Relaxed structures: Fd-3m HfW2(111) on Fm-3m Au(111)

4 cells of HfW2(111) on 13 of Au(111), with [01-1] along [3-41]; the film is strained by −1.9% and −1.9% in the plane and +1.3% along its normal. The learned potential PET-MAD placed the film on the substrate, for up to three pairs of terminations. DFT then relaxed up to 6 Å on each side of the interface, with the rest of the substrate held and the rest of the film rigid, and the same atoms of each slab alone.

The interface (65 Au, 24 Hf and 48 W atoms), relaxed in r2SCAN+rVV10:
137
Lattice="-2.9074 10.0714 0 -7.2684 -7.5535 0 0 0 38.4" pbc="T T F"
Au -7.267 -5.878 7.489
Au -5.813 -3.36 7.489
Au -7.267 -0.842 7.489
Au -4.359 -0.842 7.489
Au -1.452 -0.842 7.489
Au -8.721 1.676 7.489
Au -5.813 1.676 7.489
Au -2.906 1.676 7.489
Au -7.267 4.194 7.489
Au -4.359 4.194 7.489
Au -1.452 4.194 7.489
Au -5.813 6.711 7.489
Au -2.906 6.711 7.489
Au -5.814 -5.04 9.917
Au -7.268 -2.522 9.917
Au -4.361 -2.522 9.917
Au -8.722 -0.004 9.917
Au -5.814 -0.004 9.917
Au -2.907 -0.004 9.917
Au -7.268 2.514 9.917
Au -4.361 2.514 9.917
Au -1.454 2.514 9.917
Au -5.814 5.032 9.917
Au -2.907 5.032 9.917
Au -4.361 7.549 9.917
Au -2.907 10.067 9.917
Au -7.268 -4.196 12.288
Au -4.361 -4.196 12.288
Au -8.722 -1.679 12.288
Au -5.815 -1.679 12.288
Au -2.907 -1.679 12.288
Au -7.268 0.839 12.288
Au -4.361 0.839 12.288
Au -1.454 0.839 12.288
Au -8.722 3.357 12.288
Au -5.815 3.357 12.288
Au -2.907 3.357 12.288
Au -4.361 5.875 12.288
Au -2.907 8.393 12.288
Au -4.397 -0.898 14.491
Au -5.705 1.724 14.489
Au -5.878 -3.345 14.641
Au -1.456 -0.876 14.624
Au -8.717 1.718 14.611
Au -4.226 4.148 14.639
Au -7.298 -5.897 14.691
Au -1.421 4.207 14.656
Au -2.89 6.721 14.685
Au -7.28 4.255 14.777
Au -5.78 6.646 14.806
Au -7.269 -0.802 15.015
Au -2.893 1.643 15.165
Au -3.164 -1.383 16.847
Au -5.181 0.35 16.833
Au -7.014 2.251 16.809
Au -7.582 -4.316 17.037
Au -9.211 0.431 17.031
Au -4.768 -3.709 17.105
Au -0.944 0.373 17.076
Au -5.415 4.575 17.05
Au -2.58 5.133 17.063
Au -6.903 -1.508 18.224
Au -3.281 2.283 18.2
Au -8.498 3.687 18.395
Au -4.577 7.189 18.384
W -4.325 -2.099 19.41
W -2.543 -0.24 19.394
W -7.633 1.039 19.372
W -5.834 2.927 19.389
W -1.45 4.167 19.448
W -2.889 9.202 19.449
W -6.208 -3.966 19.495
W -5.064 0.381 19.493
W -0.754 1.706 19.49
W -3.996 4.749 19.483
W -6.527 5.424 19.492
W -2.132 6.688 19.48
Hf -6.899 -1.482 21.141
Hf -3.274 2.291 21.134
Hf -8.358 3.552 21.189
Hf -4.714 7.321 21.183
W -4.717 -3.57 21.69
W -1.091 0.188 21.677
W -6.178 1.456 21.668
W -2.54 5.228 21.701
Hf -7.632 -4.414 22.235
Hf -3.987 -0.644 22.21
Hf -9.076 0.624 22.213
Hf -5.451 4.388 22.223
W -6.905 -6.931 23.901
W -5.086 -5.048 23.9
W -3.268 -3.157 23.902
W -5.807 -2.523 23.897
W -8.354 -1.897 23.902
W -1.448 -1.272 23.892
W -6.54 -0.011 23.887
W -2.179 1.247 23.89
W -4.721 1.878 23.889
W -7.263 2.507 23.891
W -2.905 3.764 23.897
W -3.629 6.286 23.905
Hf -7.629 -4.416 25.562
Hf -3.995 -0.639 25.562
Hf -9.083 0.62 25.562
Hf -5.449 4.396 25.562
W -6.901 -1.479 26.121
W -3.267 2.298 26.121
W -8.355 3.557 26.121
W -4.721 7.334 26.121
Hf -4.721 -3.575 26.66
Hf -1.087 0.202 26.66
Hf -6.175 1.461 26.66
Hf -2.541 5.238 26.66
W -6.537 -5.462 28.32
W -7.265 -2.945 28.325
W -2.902 -1.686 28.32
W -5.448 -1.056 28.32
W -7.99 -0.427 28.32
W -3.63 0.832 28.325
W -8.718 2.091 28.325
W -1.813 2.721 28.32
W -4.356 3.35 28.32
W -6.901 3.98 28.32
W -5.084 5.868 28.325
W -3.267 7.756 28.32
Hf -4.718 -3.566 29.973
Hf -1.083 0.211 29.973
Hf -6.171 1.47 29.973
Hf -2.537 5.247 29.973
W -7.624 -4.407 30.498
W -3.99 -0.63 30.498
W -9.078 0.629 30.498
W -5.443 4.405 30.498
Hf -6.9 -1.47 30.914
Hf -3.266 2.307 30.914
Hf -8.354 3.566 30.914
Hf -4.719 7.343 30.914

The strained slab of Fd-3m HfW2(111) alone (24 Hf and 48 W atoms), relaxed in r2SCAN+rVV10:
72
Lattice="-2.9074 10.0714 0 -7.2684 -7.5535 0 0 0 25.6" pbc="T T F"
W -6.21 -4.013 7.087
W -4.349 -2.113 7.131
W -2.575 -0.238 7.085
W -5.053 0.371 7.087
W -7.662 1.017 7.087
W -0.712 1.664 7.133
W -5.807 2.924 7.131
W -1.423 4.146 7.084
W -4.026 4.793 7.086
W -6.506 5.407 7.087
W -2.169 6.7 7.131
W -2.875 9.181 7.087
Hf -6.902 -1.506 8.628
Hf -3.268 2.271 8.628
Hf -8.356 3.529 8.629
Hf -4.721 7.306 8.628
W -4.724 -3.614 9.259
W -1.09 0.162 9.259
W -6.178 1.422 9.259
W -2.543 5.198 9.259
Hf -7.627 -4.437 9.777
Hf -3.993 -0.66 9.777
Hf -9.081 0.599 9.777
Hf -5.446 4.376 9.777
W -6.899 -6.959 11.459
W -5.086 -5.076 11.46
W -3.265 -3.182 11.458
W -5.813 -2.551 11.459
W -8.352 -1.923 11.46
W -1.451 -1.298 11.459
W -6.539 -0.04 11.46
W -2.179 1.226 11.459
W -4.718 1.854 11.459
W -7.267 2.484 11.459
W -2.905 3.737 11.459
W -3.633 6.262 11.46
Hf -7.629 -4.443 13.13
Hf -3.995 -0.666 13.13
Hf -9.083 0.593 13.13
Hf -5.449 4.37 13.13
W -6.901 -1.505 13.689
W -3.267 2.272 13.689
W -8.355 3.53 13.689
W -4.721 7.307 13.689
Hf -4.721 -3.601 14.229
Hf -1.087 0.176 14.229
Hf -6.175 1.435 14.229
Hf -2.541 5.211 14.229
W -6.537 -5.489 15.889
W -7.265 -2.971 15.893
W -2.902 -1.712 15.889
W -5.448 -1.083 15.888
W -7.99 -0.453 15.889
W -3.631 0.805 15.893
W -8.718 2.064 15.893
W -1.814 2.694 15.888
W -4.356 3.324 15.889
W -6.901 3.953 15.888
W -5.084 5.841 15.893
W -3.267 7.73 15.888
Hf -4.718 -3.592 17.541
Hf -1.083 0.184 17.541
Hf -6.171 1.443 17.541
Hf -2.537 5.22 17.541
W -7.624 -4.434 18.066
W -3.99 -0.657 18.066
W -9.078 0.602 18.066
W -5.444 4.379 18.066
Hf -6.9 -1.496 18.482
Hf -3.266 2.281 18.482
Hf -8.354 3.539 18.482
Hf -4.719 7.316 18.482

The interface (65 Au, 24 Hf and 48 W atoms), relaxed in r2SCAN+rVV10:
137
Lattice="-2.9074 10.0714 0 -7.2684 -7.5535 0 0 0 38.4" pbc="T T F"
Au -7.267 -5.878 7.657
Au -5.813 -3.36 7.657
Au -7.267 -0.842 7.657
Au -4.359 -0.842 7.657
Au -1.452 -0.842 7.657
Au -8.721 1.676 7.657
Au -5.813 1.676 7.657
Au -2.906 1.676 7.657
Au -7.267 4.194 7.657
Au -4.359 4.194 7.657
Au -1.452 4.194 7.657
Au -5.813 6.711 7.657
Au -2.906 6.711 7.657
Au -5.814 -5.04 10.085
Au -7.268 -2.522 10.085
Au -4.361 -2.522 10.085
Au -8.722 -0.004 10.085
Au -5.814 -0.004 10.085
Au -2.907 -0.004 10.085
Au -7.268 2.514 10.085
Au -4.361 2.514 10.085
Au -1.454 2.514 10.085
Au -5.814 5.032 10.085
Au -2.907 5.032 10.085
Au -4.361 7.549 10.085
Au -2.907 10.067 10.085
Au -7.268 -4.196 12.456
Au -4.361 -4.196 12.456
Au -8.722 -1.679 12.456
Au -5.815 -1.679 12.456
Au -2.907 -1.679 12.456
Au -7.268 0.839 12.456
Au -4.361 0.839 12.456
Au -1.454 0.839 12.456
Au -8.722 3.357 12.456
Au -5.815 3.357 12.456
Au -2.907 3.357 12.456
Au -4.361 5.875 12.456
Au -2.907 8.393 12.456
Au -5.895 -3.414 14.723
Au -2.817 1.634 14.741
Au -8.699 1.8 14.713
Au -7.222 -0.88 14.805
Au -1.358 -0.918 14.826
Au -4.304 -0.822 14.787
Au -5.836 1.669 14.796
Au -1.539 4.166 14.838
Au -7.205 4.291 14.83
Au -7.259 -5.876 14.971
Au -4.369 4.187 15.033
Au -5.751 6.708 14.99
Au -2.889 6.667 14.996
Au -4.772 -2.408 16.997
Au -8.397 0.359 16.973
Au -4.27 1.938 17.054
Au -7.674 -2.494 17.211
Au -2.722 -0.402 17.19
Au -6.988 2.865 17.216
Au -5.84 -4.91 17.354
Au -1.548 2.404 17.409
Au -10.045 2.512 17.429
Au -3.163 4.654 17.662
Au -5.979 5.457 17.686
Au -3.881 7.508 17.667
Au -5.888 -0.1 17.918
Hf -3.521 -2.027 19.366
Hf -8.658 -0.881 19.352
Hf -5.09 3.023 19.369
Hf -7.204 -5.831 19.505
W -6.392 -2.85 19.582
W -2.906 0.938 19.579
W -7.955 2.044 19.594
W -4.303 5.905 19.782
Hf -3.555 8.858 20.343
Hf -2.123 3.793 20.354
Hf -7.225 5.087 20.367
Hf -5.748 0.043 20.517
W -5.025 -2.478 21.941
W -7.559 -1.858 21.943
W -3.201 -0.575 21.94
W -8.302 0.666 21.934
W -3.938 1.929 21.939
W -6.497 2.555 21.948
W -6.841 -4.357 21.951
W -1.406 1.297 21.953
W -9.021 3.175 21.955
W -4.675 4.444 21.973
W -2.841 6.323 21.968
W -5.386 6.975 21.972
Hf -5.756 0.04 23.628
Hf -2.119 3.81 23.606
Hf -7.213 5.079 23.609
Hf -3.57 8.855 23.608
W -7.209 -5.839 24.178
W -3.573 -2.061 24.173
W -8.664 -0.804 24.169
W -5.03 2.975 24.174
Hf -6.482 -2.899 24.732
Hf -2.848 0.878 24.732
Hf -7.935 2.137 24.732
Hf -4.301 5.914 24.732
W -5.756 -5.417 26.391
W -3.938 -3.527 26.392
W -2.121 -1.64 26.391
W -4.664 -1.011 26.392
W -7.209 -0.381 26.391
W -0.303 0.249 26.392
W -5.391 1.508 26.392
W -1.03 2.766 26.392
W -3.575 3.395 26.391
W -6.118 4.025 26.392
W -1.757 5.285 26.392
W -2.484 7.801 26.392
Hf -6.482 -2.9 28.071
Hf -2.848 0.877 28.071
Hf -7.936 2.136 28.071
Hf -4.301 5.913 28.071
W -5.754 0.038 28.588
W -2.12 3.815 28.588
W -7.208 5.074 28.588
W -3.574 8.851 28.588
Hf -7.208 -5.836 29.195
Hf -3.574 -2.059 29.195
Hf -8.662 -0.801 29.195
Hf -5.028 2.976 29.195
W -5.4 -3.935 30.728
W -7.911 -3.318 30.726
W -6.118 -1.449 30.73
W -1.766 -0.158 30.728
W -4.277 0.459 30.726
W -6.854 1.1 30.728
W -9.365 1.718 30.726
W -2.483 2.327 30.73
W -7.571 3.586 30.73
W -3.219 4.877 30.728
W -5.73 5.495 30.726
W -3.937 7.363 30.73

The strained slab of Fd-3m HfW2(111) alone (24 Hf and 48 W atoms), relaxed in r2SCAN+rVV10:
72
Lattice="-2.9074 10.0714 0 -7.2684 -7.5535 0 0 0 25.6" pbc="T T F"
Hf -7.23 -5.826 7.084
Hf -3.596 -2.049 7.084
Hf -8.684 -0.79 7.084
Hf -5.05 2.986 7.084
W -6.5 -2.875 7.503
W -2.866 0.901 7.503
W -7.954 2.16 7.503
W -4.32 5.937 7.503
Hf -5.772 0.064 8.119
Hf -2.138 3.841 8.119
Hf -7.226 5.1 8.119
Hf -3.592 8.877 8.119
W -6.865 -4.351 9.707
W -5.047 -2.459 9.71
W -7.591 -1.83 9.71
W -3.231 -0.574 9.707
W -8.319 0.685 9.707
W -1.413 1.317 9.71
W -3.957 1.947 9.71
W -6.501 2.576 9.71
W -9.045 3.206 9.71
W -4.684 4.462 9.707
W -2.866 6.353 9.71
W -5.411 6.983 9.71
Hf -5.774 0.058 11.362
Hf -2.14 3.834 11.362
Hf -7.228 5.093 11.362
Hf -3.594 8.87 11.362
W -7.228 -5.817 11.917
W -3.594 -2.041 11.917
W -8.682 -0.782 11.917
W -5.048 2.995 11.917
Hf -6.501 -2.88 12.478
Hf -2.867 0.897 12.478
Hf -7.955 2.156 12.478
Hf -4.321 5.933 12.478
W -5.775 -5.398 14.137
W -3.957 -3.508 14.138
W -2.141 -1.621 14.137
W -4.684 -0.992 14.139
W -7.229 -0.362 14.137
W -0.323 0.268 14.138
W -5.411 1.527 14.138
W -1.049 2.785 14.139
W -3.594 3.414 14.137
W -6.137 4.044 14.139
W -1.776 5.304 14.138
W -2.503 7.82 14.139
Hf -6.501 -2.881 15.817
Hf -2.867 0.896 15.817
Hf -7.955 2.155 15.817
Hf -4.321 5.932 15.817
W -5.774 0.057 16.334
W -2.139 3.834 16.334
W -7.227 5.093 16.334
W -3.593 8.87 16.334
Hf -7.228 -5.817 16.942
Hf -3.593 -2.041 16.942
Hf -8.681 -0.782 16.942
Hf -5.047 2.995 16.942
W -5.419 -3.916 18.474
W -7.93 -3.299 18.472
W -6.137 -1.43 18.476
W -1.785 -0.139 18.474
W -4.296 0.478 18.472
W -6.873 1.119 18.474
W -9.384 1.737 18.472
W -2.503 2.346 18.476
W -7.591 3.605 18.476
W -3.239 4.896 18.474
W -5.75 5.514 18.472
W -3.956 7.382 18.476

The interface (65 Au, 24 Hf and 48 W atoms), relaxed in r2SCAN+rVV10:
137
Lattice="-2.9074 10.0714 0 -7.2684 -7.5535 0 0 0 38.4" pbc="T T F"
Au -7.267 -5.878 7.136
Au -5.813 -3.36 7.136
Au -7.267 -0.842 7.136
Au -4.359 -0.842 7.136
Au -1.452 -0.842 7.136
Au -8.721 1.676 7.136
Au -5.813 1.676 7.136
Au -2.906 1.676 7.136
Au -7.267 4.194 7.136
Au -4.359 4.194 7.136
Au -1.452 4.194 7.136
Au -5.813 6.711 7.136
Au -2.906 6.711 7.136
Au -5.814 -5.04 9.564
Au -7.268 -2.522 9.564
Au -4.361 -2.522 9.564
Au -8.722 -0.004 9.564
Au -5.814 -0.004 9.564
Au -2.907 -0.004 9.564
Au -7.268 2.514 9.564
Au -4.361 2.514 9.564
Au -1.454 2.514 9.564
Au -5.814 5.032 9.564
Au -2.907 5.032 9.564
Au -4.361 7.549 9.564
Au -2.907 10.067 9.564
Au -7.268 -4.196 11.935
Au -4.361 -4.196 11.935
Au -8.722 -1.679 11.935
Au -5.815 -1.679 11.935
Au -2.907 -1.679 11.935
Au -7.268 0.839 11.935
Au -4.361 0.839 11.935
Au -1.454 0.839 11.935
Au -8.722 3.357 11.935
Au -5.815 3.357 11.935
Au -2.907 3.357 11.935
Au -4.361 5.875 11.935
Au -2.907 8.393 11.935
Au -7.247 -5.951 14.169
Au -5.668 -3.463 14.238
Au -8.442 -3.302 14.226
Au -4.189 2.453 14.221
Au -7.442 2.62 14.241
Au -5.865 6.345 14.235
Au -4.582 -0.736 14.259
Au -1.845 -0.468 14.281
Au -7.686 -0.369 14.313
Au -3.087 6.752 14.278
Au -9.661 1.676 15.778
Au -2.062 1.918 15.94
Au -5.73 4.119 15.869
Au -5.912 1.019 15.955
Au -5.467 -5.471 16.136
Au -2.978 4.547 16.091
Au -6.345 -1.711 16.217
Au -4.776 7.789 16.244
Au -7.406 -6.473 17.901
Au -8.723 -1.393 17.887
Au -3.039 0.254 17.881
Au -7.976 1.54 17.907
Au -6.627 -3.67 17.955
Au -3.915 -2.557 17.961
Au -5.052 2.488 18.015
Au -4.556 5.541 17.982
Hf -2.222 3.252 18.587
Hf -5.859 -0.444 18.651
Hf -7.276 4.519 18.68
Hf -3.612 8.337 18.652
W -6.96 -4.923 20.341
W -7.668 -2.422 20.304
W -3.316 -1.114 20.324
W -8.397 0.119 20.314
W -1.524 0.73 20.317
W -4.024 1.372 20.345
W -6.606 2.016 20.344
W -9.108 2.622 20.318
W -4.756 3.937 20.348
W -2.962 5.786 20.308
W -5.177 -3.038 20.375
W -5.503 6.428 20.36
Hf -5.874 -0.513 21.962
Hf -2.233 3.264 21.951
Hf -7.326 4.519 21.974
Hf -3.684 8.3 21.958
W -7.327 -6.395 22.564
W -3.694 -2.604 22.574
W -8.777 -1.354 22.558
W -5.139 2.425 22.57
Hf -6.602 -3.448 23.097
Hf -2.961 0.331 23.09
Hf -8.053 1.584 23.088
Hf -4.412 5.367 23.095
W -5.869 -5.964 24.762
W -4.052 -4.075 24.762
W -2.235 -2.187 24.762
W -4.779 -1.557 24.761
W -7.323 -0.928 24.762
W -0.418 -0.298 24.762
W -5.506 0.961 24.762
W -1.145 2.22 24.761
W -3.689 2.849 24.762
W -6.233 3.479 24.761
W -1.872 4.737 24.762
W -2.599 7.256 24.761
Hf -6.595 -3.445 26.43
Hf -2.961 0.332 26.43
Hf -8.048 1.59 26.43
Hf -4.414 5.367 26.43
W -5.867 -0.507 26.97
W -2.233 3.269 26.97
W -7.321 4.528 26.97
W -3.686 8.305 26.97
Hf -7.321 -6.382 27.512
Hf -3.687 -2.605 27.512
Hf -8.775 -1.346 27.512
Hf -5.141 2.431 27.512
W -5.499 -4.496 29.192
W -8.056 -3.863 29.196
W -6.23 -1.966 29.197
W -1.865 -0.719 29.192
W -4.422 -0.087 29.196
W -6.953 0.54 29.192
W -9.51 1.172 29.196
W -2.596 1.811 29.197
W -7.684 3.07 29.197
W -3.318 4.316 29.192
W -5.876 4.949 29.196
W -4.05 6.846 29.197
Hf -7.324 -6.373 30.717
Hf -3.69 -2.596 30.717
Hf -8.778 -1.337 30.717
Hf -5.143 2.439 30.717
W -6.598 -3.437 31.232
W -2.963 0.339 31.232
W -8.051 1.598 31.232
W -4.417 5.375 31.232

The strained slab of Fd-3m HfW2(111) alone (24 Hf and 48 W atoms), relaxed in r2SCAN+rVV10:
72
Lattice="-2.9074 10.0714 0 -7.2684 -7.5535 0 0 0 25.6" pbc="T T F"
Hf -5.893 -0.492 6.643
Hf -2.259 3.284 6.643
Hf -7.346 4.543 6.643
Hf -3.712 8.32 6.643
W -6.981 -4.891 8.031
W -5.186 -3.028 8.044
W -7.7 -2.406 8.045
W -3.347 -1.114 8.031
W -8.435 0.145 8.031
W -1.552 0.749 8.044
W -4.066 1.371 8.045
W -6.64 2.008 8.044
W -9.154 2.63 8.045
W -4.8 3.921 8.031
W -3.006 5.785 8.044
W -5.519 6.407 8.045
Hf -5.897 -0.509 9.711
Hf -2.263 3.267 9.711
Hf -7.351 4.526 9.711
Hf -3.716 8.303 9.711
W -7.352 -6.388 10.266
W -3.718 -2.611 10.266
W -8.806 -1.353 10.266
W -5.171 2.424 10.266
Hf -6.623 -3.445 10.805
Hf -2.989 0.331 10.805
Hf -8.077 1.59 10.805
Hf -4.443 5.367 10.805
W -5.896 -5.961 12.47
W -4.079 -4.072 12.471
W -2.261 -2.184 12.47
W -4.806 -1.554 12.47
W -7.349 -0.925 12.47
W -0.444 -0.295 12.471
W -5.532 0.964 12.471
W -1.171 2.223 12.47
W -3.715 2.852 12.47
W -6.259 3.482 12.47
W -1.898 4.74 12.471
W -2.625 7.258 12.47
Hf -6.621 -3.442 14.138
Hf -2.987 0.334 14.138
Hf -8.075 1.593 14.138
Hf -4.441 5.37 14.138
W -5.893 -0.505 14.678
W -2.259 3.272 14.678
W -7.347 4.531 14.678
W -3.713 8.308 14.678
Hf -7.348 -6.379 15.221
Hf -3.714 -2.602 15.221
Hf -8.802 -1.343 15.221
Hf -5.167 2.433 15.221
W -5.525 -4.493 16.9
W -8.083 -3.861 16.904
W -6.257 -1.963 16.906
W -1.891 -0.716 16.9
W -4.449 -0.084 16.904
W -6.979 0.542 16.9
W -9.537 1.175 16.904
W -2.623 1.814 16.906
W -7.71 3.072 16.906
W -3.345 4.319 16.9
W -5.902 4.952 16.904
W -4.076 6.849 16.906
Hf -7.35 -6.37 18.425
Hf -3.716 -2.593 18.425
Hf -8.804 -1.335 18.425
Hf -5.17 2.442 18.425
W -6.624 -3.434 18.94
W -2.99 0.342 18.94
W -8.078 1.601 18.94
W -4.444 5.378 18.94
